Relaxed structures from a DFT study of S on Ir's site at the 1/2⟨110⟩ edge dislocation in Ir (Fm-3m)

They can include metastable forms and reference structures, such as a clean host or a free molecule. Learned potentials proposed many of the starting structures, and made any amorphous part.

The defect in the dipole's cell (Ir743S), relaxed in PBEsol with the first 500 atoms held:
744
Lattice="42.242 0 0 0.0701 26.5451 2.3458 0 0 9.383" pbc="T T T"
Ir 19.674 1.133 0.743
Ir 16.853 1.278 0.72
Ir 14.026 1.4 0.69
Ir 28.224 7.383 0.734
Ir 30.926 7.353 0.733
Ir 33.63 7.372 0.733
Ir 36.332 7.435 0.734
Ir 25.526 7.457 0.736
Ir 39.026 7.532 0.736
Ir 22.84 7.565 0.741
Ir 41.702 7.654 0.747
Ir 30.897 0.72 0.81
Ir 33.708 0.748 0.805
Ir 28.086 0.762 0.802
Ir 36.507 0.834 0.788
Ir 25.286 0.861 0.784
Ir 22.484 0.992 0.763
Ir 39.303 0.955 0.769
Ir 42.103 1.085 0.75
Ir 20.177 7.7 0.76
Ir 2.107 7.796 0.775
Ir 17.555 7.863 0.803
Ir 4.707 7.96 0.83
Ir 7.276 8.044 0.896
Ir 9.841 8.022 0.949
Ir 12.414 8.031 0.931
Ir 14.977 8.009 0.867
Ir 9.733 3.622 1.377
Ir 12.665 3.618 1.392
Ir 26.747 3.003 1.547
Ir 23.969 3.109 1.533
Ir 37.836 3.08 1.538
Ir 21.181 3.238 1.515
Ir 40.616 3.198 1.523
Ir 1.162 3.329 1.503
Ir 18.383 3.382 1.49
Ir 3.962 3.468 1.474
Ir 15.565 3.534 1.456
Ir 26.924 9.634 1.507
Ir 29.598 9.582 1.502
Ir 32.273 9.576 1.502
Ir 34.949 9.616 1.505
Ir 24.257 9.728 1.515
Ir 37.622 9.698 1.511
Ir 40.283 9.813 1.522
Ir 0.686 9.95 1.541
Ir 21.604 9.854 1.529
Ir 32.251 16.246 1.454
Ir 27.051 16.293 1.478
Ir 29.657 16.252 1.456
Ir 34.857 16.272 1.474
Ir 24.436 16.409 1.514
Ir 37.472 16.372 1.509
Ir 21.813 16.566 1.547
Ir 29.52 2.937 1.554
Ir 32.292 2.931 1.555
Ir 35.063 2.984 1.55
Ir 18.97 10.005 1.554
Ir 13.737 10.248 1.623
Ir 16.351 10.158 1.589
Ir 19.172 16.71 1.567
Ir 8.284 5.759 2.011
Ir 11.192 5.761 1.983
Ir 14.15 5.728 2.069
Ir 30.959 18.503 2.138
Ir 17.116 5.632 2.23
Ir 5.264 5.703 2.182
Ir 25.824 18.547 2.247
Ir 28.391 18.484 2.179
Ir 33.528 18.474 2.174
Ir 36.094 18.517 2.24
Ir 30.916 5.138 2.314
Ir 25.435 5.249 2.306
Ir 28.178 5.171 2.312
Ir 33.652 5.159 2.313
Ir 36.393 5.227 2.308
Ir 39.138 5.327 2.3
Ir 22.684 5.359 2.296
Ir 41.892 5.447 2.288
Ir 19.923 5.49 2.277
Ir 2.424 5.579 2.26
Ir 28.289 11.823 2.272
Ir 30.942 11.795 2.265
Ir 33.597 11.81 2.27
Ir 25.635 11.898 2.285
Ir 36.253 11.873 2.282
Ir 22.99 12.017 2.301
Ir 38.904 11.98 2.296
Ir 20.355 12.164 2.323
Ir 23.235 18.714 2.306
Ir 20.597 18.867 2.339
Ir 21.048 25.434 2.341
Ir 18.241 25.573 2.321
Ir 17.726 12.317 2.352
Ir 29.523 25.076 2.418
Ir 32.396 25.071 2.42
Ir 35.229 25.132 2.395
Ir 26.69 25.154 2.39
Ir 23.864 25.29 2.364
Ir 38.052 25.254 2.368
Ir 29.635 14.025 3.025
Ir 32.262 14.019 3.023
Ir 27.004 14.073 3.048
Ir 34.894 14.053 3.044
Ir 26.686 0.806 3.139
Ir 35.109 0.785 3.143
Ir 23.885 0.924 3.119
Ir 37.904 0.892 3.124
Ir 40.702 1.019 3.105
Ir 21.08 1.062 3.099
Ir 18.266 1.205 3.077
Ir 15.44 1.345 3.052
Ir 26.874 7.415 3.08
Ir 29.575 7.362 3.079
Ir 32.278 7.357 3.079
Ir 34.981 7.399 3.079
Ir 24.181 7.507 3.083
Ir 37.68 7.48 3.08
Ir 21.505 7.63 3.094
Ir 40.367 7.59 3.086
Ir 0.788 7.722 3.104
Ir 18.86 7.777 3.123
Ir 3.413 7.877 3.145
Ir 37.529 14.145 3.074
Ir 24.372 14.179 3.08
Ir 21.742 14.33 3.109
Ir 19.109 14.479 3.132
Ir 19.435 21.139 3.143
Ir 29.49 0.733 3.153
Ir 32.305 0.725 3.155
Ir 16.264 7.949 3.179
Ir 5.994 8.019 3.209
Ir 13.695 8.034 3.247
Ir 36.879 20.834 3.233
Ir 25.017 20.865 3.222
Ir 22.2 21.005 3.166
Ir 8.557 8.041 3.273
Ir 11.129 8.018 3.297
Ir 28.017 20.781 3.396
Ir 33.872 20.767 3.407
Ir 30.95 20.757 3.455
Ir 8.262 3.624 3.741
Ir 11.193 3.619 3.722
Ir 19.783 3.308 3.849
Ir 2.56 3.398 3.836
Ir 5.374 3.54 3.803
Ir 16.979 3.456 3.82
Ir 14.134 3.597 3.773
Ir 28.261 9.602 3.85
Ir 30.936 9.573 3.847
Ir 33.611 9.59 3.849
Ir 30.954 16.247 3.798
Ir 25.744 16.341 3.842
Ir 28.356 16.264 3.81
Ir 33.552 16.252 3.807
Ir 36.164 16.313 3.837
Ir 30.906 2.926 3.9
Ir 28.134 2.964 3.897
Ir 33.677 2.951 3.899
Ir 36.449 3.028 3.89
Ir 25.36 3.052 3.886
Ir 39.225 3.137 3.877
Ir 22.576 3.172 3.871
Ir 42.009 3.262 3.859
Ir 25.59 9.676 3.856
Ir 36.286 9.652 3.853
Ir 22.928 9.787 3.867
Ir 38.954 9.752 3.861
Ir 20.285 9.927 3.886
Ir 41.608 9.879 3.876
Ir 17.659 10.085 3.916
Ir 38.783 16.446 3.872
Ir 23.126 16.487 3.878
Ir 20.495 16.641 3.904
Ir 17.845 16.773 3.92
Ir 20.944 23.258 3.926
Ir 18.154 23.39 3.906
Ir 15.043 10.213 3.953
Ir 35.338 22.936 3.996
Ir 26.57 22.961 3.989
Ir 23.743 23.113 3.952
Ir 38.165 23.075 3.957
Ir 29.488 22.9 4.053
Ir 32.415 22.896 4.056
Ir 9.744 5.763 4.33
Ir 6.777 5.737 4.43
Ir 12.648 5.752 4.35
Ir 15.676 5.691 4.517
Ir 29.673 18.494 4.498
Ir 32.246 18.492 4.493
Ir 24.061 5.301 4.647
Ir 37.765 5.274 4.65
Ir 21.305 5.423 4.634
Ir 40.514 5.385 4.641
Ir 1.031 5.513 4.623
Ir 3.833 5.646 4.58
Ir 18.526 5.561 4.604
Ir 29.616 11.803 4.613
Ir 32.269 11.797 4.612
Ir 34.925 11.836 4.621
Ir 26.962 11.855 4.624
Ir 37.58 11.921 4.634
Ir 24.311 11.953 4.638
Ir 27.109 18.498 4.558
Ir 34.81 18.48 4.551
Ir 24.535 18.626 4.624
Ir 37.382 18.587 4.618
Ir 29.547 5.148 4.66
Ir 32.284 5.142 4.66
Ir 26.807 5.205 4.655
Ir 35.022 5.188 4.657
Ir 40.225 12.045 4.651
Ir 21.671 12.089 4.657
Ir 19.04 12.241 4.683
Ir 16.41 12.382 4.713
Ir 21.922 18.794 4.672
Ir 19.265 18.933 4.693
Ir 25.277 25.217 4.721
Ir 36.641 25.188 4.726
Ir 39.46 25.323 4.703
Ir 22.454 25.363 4.698
Ir 19.644 25.504 4.677
Ir 16.84 25.638 4.656
Ir 28.104 25.104 4.752
Ir 30.959 25.069 4.769
Ir 33.817 25.09 4.755
Ir 19.675 1.132 5.434
Ir 42.103 1.085 5.442
Ir 16.853 1.279 5.411
Ir 14.027 1.4 5.381
Ir 28.224 7.383 5.425
Ir 30.926 7.353 5.424
Ir 33.63 7.372 5.425
Ir 36.332 7.435 5.425
Ir 25.526 7.457 5.427
Ir 39.026 7.532 5.428
Ir 22.84 7.565 5.433
Ir 41.702 7.653 5.439
Ir 28.32 14.043 5.38
Ir 30.949 14.017 5.367
Ir 33.577 14.03 5.377
Ir 25.687 14.118 5.41
Ir 36.212 14.091 5.404
Ir 38.845 14.211 5.434
Ir 23.057 14.252 5.441
Ir 30.897 0.719 5.501
Ir 33.708 0.748 5.496
Ir 28.086 0.762 5.494
Ir 36.507 0.834 5.479
Ir 25.286 0.861 5.475
Ir 22.484 0.992 5.455
Ir 39.303 0.955 5.46
Ir 20.177 7.7 5.451
Ir 2.107 7.796 5.467
Ir 17.555 7.863 5.494
Ir 4.706 7.96 5.521
Ir 20.427 14.406 5.467
Ir 17.789 14.546 5.487
Ir 23.603 20.935 5.532
Ir 38.296 20.897 5.538
Ir 20.814 21.075 5.497
Ir 18.057 21.2 5.483
Ir 7.276 8.044 5.588
Ir 9.841 8.022 5.641
Ir 12.414 8.031 5.622
Ir 14.977 8.009 5.559
Ir 26.485 20.814 5.643
Ir 35.393 20.793 5.664
Ir 29.5 20.763 5.789
Ir 32.4 20.757 5.793
Ir 15.564 3.534 6.148
Ir 9.733 3.622 6.068
Ir 12.665 3.618 6.084
Ir 32.252 16.246 6.146
Ir 29.657 16.252 6.147
Ir 29.52 2.937 6.245
Ir 32.292 2.931 6.246
Ir 26.747 3.003 6.238
Ir 35.063 2.984 6.241
Ir 23.969 3.109 6.225
Ir 37.836 3.08 6.229
Ir 21.181 3.238 6.207
Ir 40.616 3.198 6.214
Ir 1.162 3.329 6.194
Ir 18.384 3.381 6.181
Ir 3.962 3.468 6.166
Ir 26.924 9.634 6.198
Ir 29.598 9.582 6.194
Ir 32.273 9.576 6.193
Ir 34.949 9.616 6.197
Ir 24.257 9.728 6.206
Ir 37.622 9.698 6.203
Ir 40.283 9.813 6.213
Ir 0.686 9.95 6.232
Ir 21.604 9.854 6.221
Ir 18.97 10.005 6.245
Ir 27.051 16.293 6.17
Ir 34.857 16.272 6.165
Ir 24.436 16.409 6.206
Ir 37.472 16.372 6.201
Ir 21.813 16.566 6.238
Ir 13.737 10.248 6.314
Ir 16.351 10.158 6.28
Ir 19.172 16.71 6.259
Ir 25.15 23.037 6.315
Ir 36.757 23.004 6.319
Ir 22.343 23.187 6.283
Ir 19.548 23.326 6.261
Ir 28.011 22.911 6.367
Ir 30.954 22.9 6.408
Ir 33.889 22.899 6.375
Ir 8.284 5.759 6.702
Ir 11.192 5.761 6.675
Ir 14.15 5.728 6.76
Ir 30.959 18.503 6.829
Ir 17.116 5.632 6.922
Ir 5.264 5.703 6.873
Ir 25.824 18.547 6.938
Ir 28.391 18.484 6.871
Ir 33.528 18.475 6.865
Ir 36.094 18.518 6.931
Ir 30.916 5.138 7.006
Ir 25.435 5.249 6.998
Ir 28.178 5.17 7.004
Ir 33.652 5.159 7.005
Ir 36.393 5.227 7
Ir 39.138 5.327 6.992
Ir 22.684 5.359 6.987
Ir 41.892 5.447 6.98
Ir 19.923 5.49 6.968
Ir 2.424 5.579 6.952
Ir 28.289 11.823 6.963
Ir 30.942 11.795 6.957
Ir 33.597 11.81 6.962
Ir 25.635 11.898 6.976
Ir 36.253 11.873 6.973
Ir 22.99 12.017 6.993
Ir 38.904 11.98 6.988
Ir 20.355 12.164 7.015
Ir 17.726 12.317 7.043
Ir 23.235 18.714 6.997
Ir 20.597 18.867 7.031
Ir 21.048 25.434 7.033
Ir 18.241 25.573 7.013
Ir 29.523 25.076 7.109
Ir 32.396 25.071 7.111
Ir 35.229 25.132 7.087
Ir 26.691 25.154 7.082
Ir 23.864 25.29 7.055
Ir 38.052 25.254 7.06
Ir 15.44 1.345 7.743
Ir 29.635 14.025 7.717
Ir 32.262 14.019 7.715
Ir 27.004 14.073 7.74
Ir 34.894 14.053 7.735
Ir 29.49 0.733 7.845
Ir 32.305 0.726 7.846
Ir 26.686 0.806 7.831
Ir 35.109 0.785 7.834
Ir 23.885 0.924 7.811
Ir 37.904 0.892 7.816
Ir 40.702 1.019 7.797
Ir 21.08 1.062 7.791
Ir 18.266 1.205 7.769
Ir 26.874 7.415 7.772
Ir 29.575 7.362 7.77
Ir 32.278 7.357 7.77
Ir 34.981 7.399 7.771
Ir 24.181 7.507 7.775
Ir 37.68 7.48 7.772
Ir 21.505 7.63 7.786
Ir 40.367 7.59 7.777
Ir 0.788 7.722 7.796
Ir 18.86 7.777 7.815
Ir 3.413 7.877 7.837
Ir 37.529 14.145 7.766
Ir 24.372 14.179 7.771
Ir 21.742 14.33 7.801
Ir 19.109 14.479 7.824
Ir 19.435 21.139 7.835
Ir 16.264 7.949 7.87
Ir 5.994 8.019 7.9
Ir 13.695 8.034 7.938
Ir 36.879 20.834 7.925
Ir 25.017 20.865 7.913
Ir 22.2 21.005 7.857
Ir 8.558 8.041 7.964
Ir 11.129 8.018 7.988
Ir 28.017 20.781 8.088
Ir 30.95 20.757 8.147
Ir 33.872 20.767 8.099
Ir 8.262 3.625 8.433
Ir 11.194 3.619 8.413
Ir 19.783 3.308 8.541
Ir 2.56 3.398 8.527
Ir 5.374 3.54 8.494
Ir 16.979 3.456 8.511
Ir 14.134 3.597 8.465
Ir 28.261 9.602 8.542
Ir 30.935 9.573 8.539
Ir 33.611 9.59 8.54
Ir 25.59 9.676 8.547
Ir 36.286 9.652 8.545
Ir 30.954 16.247 8.49
Ir 25.744 16.341 8.533
Ir 28.356 16.264 8.501
Ir 33.552 16.252 8.499
Ir 36.164 16.312 8.528
Ir 30.906 2.926 8.592
Ir 28.134 2.964 8.589
Ir 33.677 2.951 8.591
Ir 36.449 3.028 8.582
Ir 25.359 3.052 8.578
Ir 39.225 3.137 8.568
Ir 22.576 3.172 8.562
Ir 42.009 3.262 8.551
Ir 22.928 9.787 8.558
Ir 38.954 9.752 8.553
Ir 20.285 9.927 8.577
Ir 41.608 9.879 8.567
Ir 17.659 10.085 8.608
Ir 15.043 10.213 8.644
Ir 38.783 16.446 8.564
Ir 23.126 16.487 8.569
Ir 20.495 16.641 8.596
Ir 17.845 16.773 8.612
Ir 23.743 23.113 8.644
Ir 38.165 23.075 8.649
Ir 20.944 23.258 8.617
Ir 18.154 23.39 8.598
Ir 29.487 22.9 8.744
Ir 32.415 22.896 8.747
Ir 35.338 22.936 8.687
Ir 26.57 22.961 8.68
Ir 9.744 5.764 9.022
Ir 12.648 5.752 9.041
Ir 6.776 5.737 9.122
Ir 15.676 5.691 9.209
Ir 27.109 18.498 9.25
Ir 29.673 18.494 9.189
Ir 32.246 18.492 9.185
Ir 34.81 18.48 9.243
Ir 26.807 5.205 9.347
Ir 35.022 5.188 9.348
Ir 24.061 5.301 9.339
Ir 37.765 5.274 9.342
Ir 21.305 5.423 9.326
Ir 40.515 5.385 9.332
Ir 1.031 5.513 9.315
Ir 3.833 5.646 9.271
Ir 18.526 5.561 9.295
Ir 29.616 11.803 9.304
Ir 32.269 11.797 9.303
Ir 34.925 11.836 9.313
Ir 26.962 11.855 9.315
Ir 37.58 11.921 9.326
Ir 24.311 11.953 9.33
Ir 40.225 12.045 9.342
Ir 21.671 12.089 9.349
Ir 24.535 18.626 9.316
Ir 37.382 18.586 9.31
Ir 16.84 25.638 9.348
Ir 29.547 5.148 9.351
Ir 32.284 5.142 9.352
Ir 19.04 12.241 9.374
Ir 16.41 12.382 9.404
Ir 21.922 18.794 9.363
Ir 19.265 18.933 9.385
Ir 28.104 25.105 9.444
Ir 33.817 25.09 9.447
Ir 25.277 25.217 9.413
Ir 36.641 25.188 9.417
Ir 39.46 25.323 9.395
Ir 22.454 25.363 9.389
Ir 19.644 25.504 9.369
Ir 30.959 25.069 9.461
Ir 28.32 14.043 10.071
Ir 30.949 14.017 10.059
Ir 33.577 14.03 10.068
Ir 25.687 14.118 10.101
Ir 36.212 14.091 10.096
Ir 38.845 14.211 10.126
Ir 23.057 14.252 10.132
Ir 20.427 14.406 10.159
Ir 17.789 14.546 10.179
Ir 23.603 20.935 10.224
Ir 38.296 20.897 10.23
Ir 20.814 21.075 10.189
Ir 18.057 21.2 10.175
Ir 26.485 20.814 10.335
Ir 35.392 20.793 10.356
Ir 29.5 20.763 10.481
Ir 32.401 20.757 10.484
Ir 25.15 23.037 11.006
Ir 36.757 23.004 11.011
Ir 22.343 23.187 10.975
Ir 19.548 23.326 10.952
Ir 28.011 22.911 11.059
Ir 30.954 22.9 11.099
Ir 33.889 22.899 11.067
Ir 2.667 1.221 0.731
Ir 5.488 1.354 0.706
Ir 8.315 1.441 0.676
Ir 11.181 1.451 0.668
Ir 6.8 3.602 1.431
Ir 40.095 16.521 1.543
Ir 3.313 10.099 1.57
Ir 5.931 10.222 1.607
Ir 8.541 10.268 1.633
Ir 11.137 10.271 1.638
Ir 0.49 16.661 1.563
Ir 3.147 16.785 1.58
Ir 16.514 16.827 1.579
Ir 5.81 16.867 1.592
Ir 8.483 16.898 1.598
Ir 11.168 16.948 1.591
Ir 13.844 16.907 1.585
S 7.49 19.504 2.132
Ir 41.544 12.114 2.315
Ir 1.935 12.259 2.34
Ir 38.681 18.671 2.301
Ir 41.321 18.821 2.337
Ir 40.864 25.39 2.346
Ir 1.423 25.522 2.327
Ir 4.221 25.649 2.307
Ir 15.441 25.697 2.3
Ir 7.015 25.751 2.29
Ir 9.825 25.803 2.28
Ir 12.64 25.781 2.284
Ir 4.569 12.391 2.37
Ir 15.094 12.433 2.383
Ir 7.203 12.475 2.4
Ir 9.834 12.498 2.417
Ir 12.462 12.49 2.41
Ir 1.733 18.948 2.354
Ir 4.419 19.044 2.361
Ir 17.924 18.993 2.352
Ir 15.237 19.091 2.356
Ir 9.843 19.156 2.364
Ir 12.549 19.153 2.357
Ir 6.9 1.404 3.037
Ir 12.609 1.436 3.022
Ir 9.742 1.453 3.013
Ir 1.265 1.151 3.086
Ir 4.075 1.289 3.065
Ir 40.161 14.284 3.102
Ir 0.554 14.429 3.126
Ir 3.196 14.56 3.145
Ir 16.465 14.604 3.149
Ir 0.224 21.095 3.149
Ir 2.977 21.209 3.137
Ir 5.69 21.304 3.144
Ir 13.942 21.34 3.124
Ir 16.684 21.255 3.132
Ir 8.473 21.39 3.14
Ir 11.214 21.388 3.123
Ir 5.847 14.659 3.16
Ir 8.502 14.711 3.171
Ir 11.157 14.723 3.172
Ir 13.812 14.688 3.163
Ir 39.699 20.963 3.17
Ir 2.001 10.023 3.9
Ir 4.622 10.169 3.935
Ir 41.412 16.594 3.901
Ir 1.819 16.728 3.918
Ir 4.495 16.85 3.92
Ir 7.147 16.903 3.94
Ir 9.811 16.946 3.935
Ir 12.504 16.933 3.933
Ir 15.179 16.873 3.929
Ir 40.962 23.214 3.931
Ir 1.503 23.343 3.912
Ir 4.278 23.466 3.898
Ir 7.062 23.55 3.884
Ir 15.377 23.502 3.891
Ir 9.847 23.613 3.884
Ir 12.605 23.578 3.883
Ir 7.237 10.255 3.968
Ir 9.84 10.273 3.984
Ir 12.435 10.265 3.979
Ir 5.62 25.704 4.643
Ir 14.042 25.745 4.637
Ir 8.417 25.784 4.628
Ir 11.238 25.804 4.628
Ir 0.62 12.187 4.672
Ir 3.252 12.332 4.7
Ir 5.885 12.439 4.731
Ir 13.777 12.469 4.744
Ir 39.99 18.75 4.668
Ir 0.398 18.888 4.696
Ir 3.085 19.006 4.709
Ir 16.583 19.046 4.7
Ir 5.771 19.086 4.709
Ir 8.472 19.135 4.735
Ir 13.888 19.126 4.705
Ir 11.185 19.165 4.696
Ir 42.265 25.457 4.683
Ir 2.828 25.582 4.661
Ir 8.52 12.491 4.755
Ir 11.148 12.501 4.761
Ir 2.668 1.22 5.422
Ir 5.488 1.354 5.397
Ir 8.315 1.442 5.368
Ir 11.181 1.449 5.36
Ir 41.477 14.357 5.46
Ir 1.873 14.497 5.482
Ir 4.521 14.616 5.498
Ir 7.175 14.684 5.517
Ir 9.829 14.724 5.519
Ir 12.485 14.711 5.514
Ir 15.139 14.652 5.502
Ir 41.087 21.03 5.502
Ir 1.602 21.155 5.486
Ir 4.349 21.263 5.477
Ir 7.081 21.324 5.463
Ir 15.311 21.301 5.473
Ir 9.833 21.385 5.463
Ir 12.571 21.366 5.468
Ir 6.8 3.602 6.123
Ir 40.094 16.52 6.234
Ir 16.764 23.45 6.244
Ir 5.671 23.507 6.233
Ir 13.99 23.545 6.231
Ir 8.443 23.578 6.223
Ir 11.218 23.594 6.228
Ir 3.313 10.099 6.262
Ir 5.931 10.222 6.299
Ir 8.54 10.269 6.326
Ir 11.136 10.272 6.33
Ir 0.491 16.663 6.255
Ir 3.146 16.784 6.268
Ir 16.514 16.827 6.271
Ir 5.817 16.879 6.28
Ir 8.49 16.935 6.286
Ir 11.168 16.943 6.28
Ir 13.844 16.908 6.276
Ir 39.564 23.146 6.288
Ir 0.114 23.28 6.266
Ir 2.893 23.403 6.252
Ir 41.544 12.114 7.007
Ir 1.935 12.258 7.031
Ir 38.679 18.672 6.992
Ir 41.31 18.822 7.029
Ir 1.732 18.948 7.044
Ir 17.927 18.993 7.044
Ir 4.417 19.055 7.046
Ir 15.237 19.091 7.046
Ir 9.848 19.169 7.043
Ir 12.539 19.151 7.046
Ir 40.863 25.39 7.039
Ir 1.423 25.523 7.019
Ir 4.221 25.649 7
Ir 15.441 25.697 6.992
Ir 7.017 25.754 6.977
Ir 9.825 25.801 6.97
Ir 12.64 25.78 6.976
Ir 4.567 12.392 7.06
Ir 15.094 12.433 7.075
Ir 7.203 12.482 7.086
Ir 9.835 12.502 7.107
Ir 12.462 12.489 7.101
Ir 7.129 19.127 7.053
Ir 6.901 1.406 7.727
Ir 12.611 1.437 7.713
Ir 9.742 1.453 7.705
Ir 1.263 1.153 7.778
Ir 4.077 1.289 7.756
Ir 40.16 14.284 7.794
Ir 0.553 14.428 7.817
Ir 3.193 14.56 7.834
Ir 16.465 14.605 7.841
Ir 0.225 21.094 7.839
Ir 2.975 21.211 7.829
Ir 5.723 21.309 7.819
Ir 13.941 21.339 7.816
Ir 16.683 21.254 7.823
Ir 8.466 21.376 7.799
Ir 11.201 21.382 7.811
Ir 5.845 14.658 7.855
Ir 8.504 14.715 7.865
Ir 11.158 14.725 7.862
Ir 13.813 14.687 7.854
Ir 39.7 20.964 7.862
Ir 2.002 10.025 8.592
Ir 4.622 10.169 8.626
Ir 41.411 16.593 8.592
Ir 1.816 16.726 8.611
Ir 4.478 16.834 8.623
Ir 7.146 16.911 8.645
Ir 9.83 16.947 8.629
Ir 12.507 16.931 8.626
Ir 15.18 16.873 8.62
Ir 40.962 23.214 8.622
Ir 1.506 23.342 8.603
Ir 4.286 23.456 8.589
Ir 15.375 23.502 8.582
Ir 7.061 23.567 8.561
Ir 9.83 23.595 8.57
Ir 12.604 23.576 8.574
Ir 7.237 10.257 8.657
Ir 9.84 10.274 8.676
Ir 12.434 10.266 8.67
Ir 5.616 25.705 9.336
Ir 14.042 25.746 9.328
Ir 8.419 25.785 9.319
Ir 11.234 25.8 9.317
Ir 0.62 12.186 9.364
Ir 3.255 12.338 9.393
Ir 5.887 12.437 9.422
Ir 8.519 12.487 9.448
Ir 13.777 12.467 9.436
Ir 39.989 18.749 9.36
Ir 0.398 18.886 9.382
Ir 3.081 19.002 9.386
Ir 16.583 19.046 9.391
Ir 5.747 19.076 9.391
Ir 8.481 19.142 9.383
Ir 13.888 19.126 9.393
Ir 11.192 19.165 9.38
Ir 42.266 25.457 9.375
Ir 2.823 25.586 9.356
Ir 11.146 12.508 9.454
Ir 7.08 21.365 10.143
Ir 41.477 14.356 10.152
Ir 1.87 14.495 10.173
Ir 4.515 14.605 10.188
Ir 7.175 14.688 10.205
Ir 9.835 14.715 10.207
Ir 12.486 14.713 10.206
Ir 15.139 14.651 10.193
Ir 41.088 21.03 10.192
Ir 1.601 21.152 10.18
Ir 4.351 21.245 10.181
Ir 15.312 21.301 10.165
Ir 9.848 21.392 10.15
Ir 12.571 21.366 10.16
Ir 2.897 23.401 10.941
Ir 16.764 23.45 10.936
Ir 5.673 23.509 10.923
Ir 13.99 23.545 10.923
Ir 8.45 23.596 10.915
Ir 11.217 23.594 10.918
Ir 39.565 23.145 10.98
Ir 0.115 23.279 10.957
